Relaxed structures: Pm-3m NdB6(111) on P3121 BaZnO2(0001)

2 cells of NdB6(111) on 2 of BaZnO2(0001), with [10-1] along [11-20]; the film is strained by +0.5% and +0.5% in the plane and −0.3% along its normal. The learned potential PET-MAD placed the film on the substrate, for up to three pairs of terminations. DFT then relaxed up to 6 Å on each side of the interface, with the rest of the substrate held and the rest of the film rigid, and the same atoms of each slab alone.

The interface (60 B, 18 Ba, 10 Nd, 36 O and 18 Zn atoms), relaxed in r2SCAN+rVV10:
142
Lattice="5.8628 0 0 0 10.1546 0 0 0 44.8" pbc="T T F"
Ba 5.31 4.642 6.89
O 0.477 2.327 6.962
Ba 1.732 0.103 7.121
O 0.627 8.069 7.501
O 3.474 3.701 7.956
Zn 1.759 3.035 8.218
Zn 4.928 8.237 8.425
O 3.646 9.53 8.809
O 0.676 4.419 9.112
Ba 4.808 1.912 9.261
Ba 1.965 6.718 9.334
O 1.623 1.456 9.534
O 4.551 6.75 9.642
Zn 5.265 5.138 10.423
Zn 2.476 10.129 10.384
O 1.669 8.636 11.266
O 4.51 3.641 11.359
Ba 1.891 3.332 11.511
Ba 4.895 8.448 11.644
O 3.77 0.65 11.78
O 0.812 5.743 11.809
Zn 4.647 2.105 12.66
Zn 1.716 7.182 12.66
O 0.509 2.146 13.498
O 3.44 7.223 13.498
Ba 2.027 0 13.777
Ba 4.959 5.077 13.777
O 3.44 2.932 14.055
O 0.509 8.009 14.055
Zn 1.716 2.972 14.893
Zn 4.647 8.05 14.893
O 0.819 4.445 15.732
O 3.75 9.522 15.732
Ba 4.849 1.756 16.01
Ba 1.918 6.833 16.01
O 1.604 1.513 16.289
O 4.535 6.591 16.289
Zn 2.43 0 17.127
Zn 5.362 5.077 17.127
O 4.535 3.564 17.966
O 1.604 8.641 17.966
Ba 1.918 3.322 18.244
Ba 4.849 8.399 18.244
O 3.75 0.632 18.523
O 0.819 5.71 18.523
Zn 4.647 2.105 19.361
Zn 1.716 7.182 19.361
O 0.509 2.146 20.2
O 3.44 7.223 20.2
Ba 2.027 0 20.478
Ba 4.959 5.077 20.478
O 3.44 2.932 20.756
O 0.509 8.009 20.756
Zn 1.734 2.957 21.62
Zn 4.667 8.011 21.647
Ba 4.877 1.663 22.544
O 0.805 4.364 22.496
Ba 1.952 6.675 22.57
O 3.765 9.447 22.553
O 1.644 1.415 22.905
O 4.593 6.506 23.022
Zn 5.342 4.989 23.983
Zn 2.278 10.108 23.958
O 1.538 8.386 24.401
O 4.563 3.279 24.486
Ba 4.838 8.56 24.862
Ba 1.986 3.194 24.967
O 0.745 5.532 25.443
O 3.303 0.67 25.517
Zn 4.901 1.831 25.739
Zn 1.699 7.136 25.816
O 4.295 6.67 26.694
B 0.202 1.27 27.413
B 3.093 6.34 27.488
B 2.332 7.874 27.624
B 3.962 7.874 27.572
B 1.002 2.715 27.695
B 5.26 2.77 27.666
Nd 2.98 0.558 27.877
Nd 0.196 5.354 27.869
B 3.988 3.458 28.428
B 3.082 4.963 28.419
B 0.17 10.041 28.366
B 2.239 3.421 28.455
B 1.067 8.518 28.46
B 5.175 8.527 28.462
B 3.119 2.963 29.896
B 2.239 4.489 29.885
B 3.982 4.494 29.877
B 0.187 8.045 29.893
B 1.044 9.584 29.862
B 5.154 9.562 29.857
Nd 0.171 2.251 30.289
Nd 3.102 7.346 30.331
B 2.226 0.085 30.826
B 3.977 0.077 30.817
B 3.111 1.605 30.843
B 1.052 5.158 30.826
B 5.162 5.163 30.825
B 0.183 6.687 30.842
B 2.228 1.086 32.261
B 3.988 1.08 32.261
B 0.172 4.641 32.258
B 1.054 6.162 32.264
B 5.158 6.165 32.26
B 3.106 9.714 32.254
Nd 3.106 3.959 32.709
Nd 0.175 9.036 32.709
B 1.049 1.762 33.224
B 5.163 1.762 33.224
B 0.174 3.281 33.221
B 2.232 6.839 33.224
B 3.981 6.839 33.224
B 3.106 8.358 33.221
B 0.173 1.255 34.666
B 1.054 2.778 34.665
B 5.156 2.778 34.664
B 3.105 6.332 34.666
B 2.225 7.855 34.664
B 3.985 7.855 34.665
Nd 3.109 0.574 35.083
Nd 0.177 5.651 35.083
B 2.239 3.461 35.638
B 3.973 3.462 35.637
B 3.106 4.965 35.638
B 1.041 8.539 35.637
B 5.17 8.538 35.638
B 0.174 10.042 35.638
B 3.106 2.968 37.118
B 2.248 4.459 37.121
B 3.968 4.459 37.119
B 0.175 8.045 37.118
B 1.036 9.537 37.119
B 5.179 9.537 37.121
Nd 0.171 2.267 37.441
Nd 3.102 7.344 37.441
B 2.303 0.109 37.849
B 3.914 0.114 37.85
B 3.105 1.508 37.849
B 0.983 5.191 37.85
B 5.234 5.187 37.849
B 0.174 6.585 37.849

The strained slab of Pm-3m NdB6(111) alone (60 B and 10 Nd atoms), relaxed in r2SCAN+rVV10:
70
Lattice="5.8628 0 0 0 10.1546 0 0 0 24" pbc="T T F"
B 0.207 1.284 6.917
B 1.015 2.693 6.906
B 5.262 2.693 6.906
B 3.139 6.361 6.918
B 2.331 7.77 6.906
B 3.946 7.77 6.906
Nd 3.136 0.513 7.418
Nd 0.205 5.59 7.418
B 2.268 3.404 7.679
B 4.009 3.404 7.679
B 3.139 4.922 7.691
B 1.077 8.481 7.679
B 5.2 8.481 7.679
B 0.207 10 7.691
B 3.138 2.886 9.138
B 2.259 4.41 9.142
B 4.018 4.41 9.141
B 0.207 7.963 9.138
B 1.087 9.487 9.141
B 5.19 9.487 9.142
Nd 0.208 2.2 9.655
Nd 3.139 7.277 9.655
B 2.256 0.001 10.111
B 4.021 0.002 10.111
B 3.139 1.54 10.11
B 1.09 5.079 10.111
B 5.187 5.079 10.111
B 0.207 6.617 10.111
B 2.26 1.02 11.537
B 4.018 1.02 11.537
B 0.207 4.571 11.538
B 1.086 6.098 11.537
B 5.191 6.098 11.537
B 3.139 9.648 11.538
Nd 3.139 3.893 11.982
Nd 0.208 8.97 11.982
B 1.082 1.696 12.497
B 5.196 1.696 12.497
B 0.207 3.216 12.494
B 2.264 6.774 12.497
B 4.013 6.773 12.497
B 3.139 8.293 12.494
B 0.206 1.189 13.939
B 1.087 2.712 13.938
B 5.189 2.712 13.938
B 3.138 6.266 13.939
B 2.257 7.789 13.938
B 4.018 7.789 13.938
Nd 3.141 0.508 14.356
Nd 0.21 5.585 14.356
B 2.271 3.395 14.911
B 4.005 3.396 14.91
B 3.138 4.899 14.911
B 1.074 8.473 14.91
B 5.203 8.473 14.911
B 0.207 9.976 14.911
B 3.139 2.902 16.391
B 2.281 4.394 16.394
B 4 4.394 16.392
B 0.207 7.98 16.391
B 1.069 9.471 16.392
B 5.212 9.471 16.394
Nd 0.203 2.201 16.714
Nd 3.135 7.279 16.714
B 2.336 0.044 17.122
B 3.947 0.048 17.123
B 3.138 1.442 17.122
B 1.015 5.126 17.123
B 5.267 5.121 17.122
B 0.206 6.52 17.122

The interface (60 B, 18 Ba, 10 Nd, 36 O and 18 Zn atoms), relaxed in r2SCAN+rVV10:
142
Lattice="5.8628 0 0 0 10.1546 0 0 0 44.8" pbc="T T F"
O 5.829 4.322 6.966
Zn 1.423 3.203 7.136
O 3.321 9.894 7.059
Zn 3.98 8.304 7.192
O 2.862 4.275 7.605
Ba 4.511 1.972 7.673
Ba 1.396 6.399 7.741
O 4.568 6.869 8.013
O 1.214 1.614 8.143
Zn 4.553 4.903 8.311
Zn 2.217 0.091 8.731
O 1.621 8.682 9.642
O 4.619 3.694 9.841
O 3.691 0.719 10.103
Ba 1.882 3.459 10.127
O 0.877 5.792 10.19
Ba 4.9 8.518 10.16
Zn 4.649 2.127 11.032
Zn 1.766 7.203 11.02
O 0.509 2.146 11.923
O 3.44 7.223 11.923
Ba 2.027 0 12.201
Ba 4.959 5.077 12.201
O 3.44 2.932 12.48
O 0.509 8.009 12.48
Zn 1.716 2.972 13.318
Zn 4.647 8.05 13.318
O 0.819 4.445 14.157
O 3.75 9.522 14.157
Ba 4.849 1.756 14.435
Ba 1.918 6.833 14.435
O 1.604 1.513 14.714
O 4.535 6.591 14.714
Zn 2.43 0 15.552
Zn 5.362 5.077 15.552
O 4.535 3.564 16.391
O 1.604 8.641 16.391
Ba 1.918 3.322 16.669
Ba 4.849 8.399 16.669
O 3.75 0.632 16.947
O 0.819 5.71 16.947
Zn 4.647 2.105 17.786
Zn 1.716 7.182 17.786
O 0.509 2.146 18.624
O 3.44 7.223 18.624
Ba 2.027 0 18.903
Ba 4.959 5.077 18.903
O 3.44 2.932 19.181
O 0.509 8.009 19.181
Zn 1.716 2.972 20.02
Zn 4.647 8.05 20.02
O 0.762 4.408 20.829
O 3.77 9.556 20.833
Ba 4.854 1.794 21.121
Ba 1.929 6.831 21.141
O 1.608 1.558 21.46
O 4.559 6.62 21.472
Zn 2.437 0.002 22.197
Zn 5.393 5.068 22.233
O 1.672 8.669 23.111
O 4.592 3.613 23.25
Ba 1.957 3.301 23.489
O 1.01 5.692 23.458
Ba 4.847 8.45 23.488
O 3.758 0.78 23.577
Zn 4.85 2.003 24.449
Zn 1.804 7.093 24.469
Ba 5.142 5.356 25.442
O 0.484 2.147 25.48
O 3.341 7.311 25.496
Ba 2.127 10.078 25.499
O 0.33 7.77 25.611
B 0.046 7.975 27.062
B 2.91 2.935 27.468
B 2.09 4.351 27.502
B 3.711 4.349 27.631
B 4.986 9.377 27.552
Nd 0.012 2.132 27.833
Nd 2.958 7.251 27.84
B 0.696 9.446 27.786
B 0.009 6.645 28.201
B 2.904 1.508 28.294
B 0.863 5.107 28.304
B 3.764 10.134 28.348
B 4.965 5.105 28.376
B 1.983 0.008 28.464
B 0.885 6.192 29.712
B 4.995 6.218 29.727
B 2.072 1.108 29.825
B 3.814 1.086 29.771
B 0.011 4.665 29.792
B 2.935 9.724 29.846
Nd 2.921 3.923 30.266
Nd 5.819 9.117 30.325
B 4.989 1.774 30.729
B 2.055 6.846 30.717
B 3.811 6.851 30.728
B 0.884 1.784 30.76
B 5.857 3.318 30.767
B 2.926 8.37 30.784
B 5.851 1.256 32.178
B 0.866 2.781 32.187
B 4.971 2.779 32.175
B 2.925 6.31 32.158
B 2.038 7.833 32.175
B 3.803 7.835 32.183
Nd 2.922 0.565 32.624
Nd 5.854 5.642 32.624
B 2.047 3.446 33.139
B 3.796 3.445 33.139
B 2.922 4.965 33.136
B 0.865 8.523 33.139
B 4.979 8.523 33.139
B 5.853 10.042 33.136
B 2.921 2.938 34.581
B 2.041 4.461 34.58
B 3.801 4.462 34.58
B 5.852 8.016 34.581
B 0.87 9.539 34.58
B 4.972 9.539 34.58
Nd 5.856 2.257 34.998
Nd 2.924 7.335 34.998
B 2.054 0.067 35.553
B 3.788 0.068 35.552
B 2.921 1.571 35.553
B 0.857 5.145 35.552
B 4.986 5.145 35.553
B 5.853 6.648 35.553
B 2.064 1.066 37.036
B 3.783 1.066 37.035
B 5.853 4.652 37.033
B 0.852 6.143 37.035
B 4.995 6.143 37.036
B 2.922 9.729 37.033
Nd 2.918 3.951 37.356
Nd 5.849 9.028 37.356
B 0.798 1.798 37.765
B 5.05 1.793 37.764
B 5.852 3.192 37.764
B 2.119 6.87 37.764
B 3.73 6.875 37.765
B 2.921 8.269 37.764

The interface (60 B, 18 Ba, 10 Nd, 36 O and 18 Zn atoms), relaxed in r2SCAN+rVV10:
142
Lattice="5.8628 0 0 0 10.1546 0 0 0 46.08" pbc="T T F"
Ba 2.254 0.129 6.988
O 3.331 2.409 7.253
O 0.81 8.397 7.58
Zn 2.039 3.201 8.19
Zn 5.075 8.2 8.393
O 3.73 9.442 8.86
O 0.964 4.343 9.077
Ba 4.883 1.852 9.201
Ba 2.026 6.802 9.179
O 1.532 1.399 9.348
O 4.649 6.717 9.577
Zn 5.415 5.117 10.282
Zn 2.407 10.13 10.257
O 4.557 3.622 11.165
O 1.649 8.645 11.19
Ba 1.922 3.298 11.449
Ba 4.873 8.479 11.534
O 3.71 0.707 11.645
O 0.862 5.687 11.746
Zn 4.647 2.105 12.549
Zn 1.716 7.182 12.549
O 0.509 2.146 13.387
O 3.44 7.223 13.387
Ba 2.027 0 13.665
Ba 4.959 5.077 13.665
O 3.44 2.932 13.944
O 0.509 8.009 13.944
Zn 1.716 2.972 14.782
Zn 4.647 8.05 14.782
O 0.819 4.445 15.621
O 3.75 9.522 15.621
Ba 4.849 1.756 15.899
Ba 1.918 6.833 15.899
O 1.604 1.513 16.178
O 4.535 6.591 16.178
Zn 2.43 0 17.016
Zn 5.362 5.077 17.016
O 4.535 3.564 17.855
O 1.604 8.641 17.855
Ba 1.918 3.322 18.133
Ba 4.849 8.399 18.133
O 3.75 0.632 18.411
O 0.819 5.71 18.411
Zn 4.647 2.105 19.25
Zn 1.716 7.182 19.25
O 0.509 2.146 20.088
O 3.44 7.223 20.088
Ba 2.027 0 20.367
Ba 4.959 5.077 20.367
O 3.44 2.932 20.645
O 0.509 8.009 20.645
Zn 1.719 2.951 21.487
Zn 4.674 8.059 21.535
O 0.817 4.425 22.289
O 3.714 9.507 22.347
Ba 4.839 1.744 22.555
Ba 1.961 6.835 22.566
O 1.588 1.505 22.902
O 4.595 6.663 22.983
Zn 5.432 5.088 23.665
Zn 2.394 10.138 23.766
O 1.581 8.603 24.546
O 4.605 3.601 24.609
Ba 1.998 3.2 24.888
O 3.793 0.77 24.952
O 1.055 5.744 24.97
Ba 4.87 8.565 25.048
Zn 1.966 7.206 25.803
Zn 4.831 1.922 25.863
Ba 5.294 5.091 26.765
O 3.51 7.019 26.798
O 0.367 2.468 26.859
B 0.262 7.81 28.728
B 1.085 9.225 28.717
B 5.33 9.242 28.727
B 3.154 2.752 28.792
B 2.325 4.136 28.8
Nd 0.33 1.942 29.046
B 3.926 4.162 28.973
Nd 3.143 7.147 29.046
B 3.2 1.292 29.526
B 2.333 9.94 29.517
B 4.085 9.951 29.527
B 1.077 4.873 29.564
B 0.236 6.399 29.584
B 5.204 4.874 29.677
B 2.313 0.794 30.981
B 4.079 0.801 30.982
B 1.149 5.896 31.017
B 3.197 9.429 30.985
B 0.275 4.374 31.055
B 5.262 5.911 31.067
Nd 0.262 8.725 31.489
Nd 3.188 3.698 31.58
B 1.142 1.47 31.968
B 5.246 1.476 31.969
B 0.268 3.004 31.989
B 2.325 6.566 31.977
B 4.079 6.572 32.005
B 3.195 8.094 31.98
B 0.263 0.96 33.403
B 1.144 2.483 33.408
B 5.245 2.485 33.408
B 3.189 6.056 33.418
B 2.311 7.581 33.41
B 4.066 7.584 33.419
Nd 3.193 0.29 33.859
Nd 0.261 5.367 33.859
B 2.318 3.171 34.374
B 4.067 3.17 34.375
B 3.192 4.69 34.372
B 1.135 8.248 34.375
B 5.249 8.248 34.374
B 0.261 9.767 34.372
B 3.191 2.663 35.817
B 2.311 4.186 35.815
B 4.072 4.186 35.815
B 0.26 7.741 35.817
B 1.14 9.264 35.815
B 5.242 9.263 35.815
Nd 0.264 1.982 36.233
Nd 3.195 7.059 36.233
B 3.192 1.296 36.788
B 1.127 4.87 36.788
B 5.256 4.87 36.789
B 0.26 6.373 36.788
B 2.325 9.947 36.789
B 4.059 9.947 36.788
B 2.334 0.791 38.271
B 4.054 0.791 38.27
B 0.261 4.377 38.268
B 1.122 5.868 38.27
B 5.266 5.868 38.271
B 3.192 9.454 38.268
Nd 3.188 3.676 38.592
Nd 0.257 8.753 38.592
B 1.069 1.523 39
B 5.321 1.518 38.999
B 0.26 2.917 39
B 2.389 6.595 38.999
B 4 6.6 39
B 3.191 7.994 39
